Relaxed structures: W(110) on Zr-ended Zr2SnC(0001) (211 MAX structure)

The metal film is strained to fit the substrate, and the learned potential PET-MAD placed it. DFT then relaxed the substrate's upper half and the film's two nearest planes, with the rest of the film rigid.

The substrate's slab alone (16 C, 16 Sn and 32 Zr atoms), relaxed in r2SCAN+rVV10:
64
Lattice="-3.3655 5.8292 0 -10.0966 -5.8292 0 0 0 32.7313" pbc="T T F"
Sn -10.097 -3.885 5.5
Sn -6.731 -3.885 5.5
Sn -11.78 -0.97 5.5
Sn -8.414 -0.97 5.5
Sn -5.049 -0.97 5.5
Sn -1.683 -0.97 5.5
Sn -6.731 1.945 5.5
Sn -3.366 1.944 5.5
Zr -8.414 -4.858 8.073
Zr -10.096 -1.943 8.073
Zr -6.731 -1.944 8.073
Zr -3.365 -1.944 8.073
Zr -8.414 0.971 8.073
Zr -5.048 0.971 8.073
Zr -1.683 0.971 8.073
Zr -3.365 3.886 8.073
C -8.414 -2.914 9.316
C -5.048 -2.914 9.316
C -10.097 0 9.316
C -6.731 0 9.316
C -3.366 0 9.316
C 0 0 9.316
C -5.048 2.915 9.316
C -1.683 2.915 9.316
Zr -10.096 -3.886 10.563
Zr -6.731 -3.886 10.563
Zr -11.779 -0.971 10.563
Zr -8.414 -0.971 10.563
Zr -5.048 -0.972 10.563
Zr -1.683 -0.971 10.563
Zr -6.731 1.943 10.563
Zr -3.365 1.943 10.563
Sn -8.414 -4.858 12.969
Sn -10.097 -1.943 12.969
Sn -6.731 -1.943 12.969
Sn -3.365 -1.943 12.969
Sn -8.414 0.972 12.969
Sn -5.048 0.972 12.969
Sn -1.683 0.972 12.969
Sn -3.366 3.886 12.969
Zr -10.098 -3.89 15.391
Zr -11.781 -0.976 15.391
Zr -8.415 -0.976 15.391
Zr -5.05 -0.976 15.391
Zr -10.098 1.939 15.391
Zr -6.733 1.939 15.391
Zr -3.367 1.939 15.391
Zr -5.05 4.853 15.391
C -8.415 -2.919 16.645
C -10.098 -0.004 16.645
C -6.733 -0.004 16.645
C -3.367 -0.004 16.645
C -8.415 2.91 16.645
C -5.05 2.91 16.645
C -1.684 2.91 16.645
C -3.367 5.825 16.645
Zr -10.098 -1.947 17.868
Zr -6.733 -1.947 17.868
Zr -11.781 0.967 17.868
Zr -8.415 0.967 17.868
Zr -5.05 0.967 17.868
Zr -1.684 0.967 17.868
Zr -6.733 3.882 17.868
Zr -3.367 3.882 17.868

The strained film alone (44 W atoms), relaxed in r2SCAN+rVV10:
44
Lattice="-3.3655 5.8292 0 -10.0966 -5.8292 0 0 0 32.7313" pbc="T T F"
W -9.7 -5.487 20.249
W -8.782 -2.837 20.249
W -5.723 -1.777 20.249
W -10.924 -1.247 20.249
W -2.663 -0.717 20.249
W -7.864 -0.187 20.249
W -4.805 0.872 20.249
W -10.006 1.402 20.249
W -1.745 1.932 20.249
W -6.946 2.462 20.249
W -3.887 3.522 20.249
W -10.321 -3.368 22.398
W -7.261 -2.308 22.398
W -4.202 -1.248 22.398
W -9.403 -0.718 22.398
W -1.142 -0.188 22.398
W -6.343 0.341 22.398
W -11.544 0.871 22.398
W -3.284 1.401 22.398
W -8.485 1.931 22.398
W -5.425 2.991 22.398
W -2.366 4.051 22.398
W -9.713 -5.486 24.625
W -8.795 -2.836 24.625
W -5.736 -1.776 24.625
W -10.937 -1.246 24.625
W -2.676 -0.716 24.625
W -7.877 -0.186 24.625
W -4.818 0.874 24.625
W -10.019 1.404 24.625
W -1.758 1.934 24.625
W -6.959 2.463 24.625
W -3.9 3.523 24.625
W -10.325 -3.366 26.86
W -7.265 -2.306 26.86
W -4.206 -1.246 26.86
W -9.407 -0.716 26.86
W -1.146 -0.186 26.86
W -6.348 0.344 26.86
W -11.549 0.874 26.86
W -3.288 1.404 26.86
W -8.489 1.933 26.86
W -5.43 2.993 26.86
W -2.37 4.053 26.86
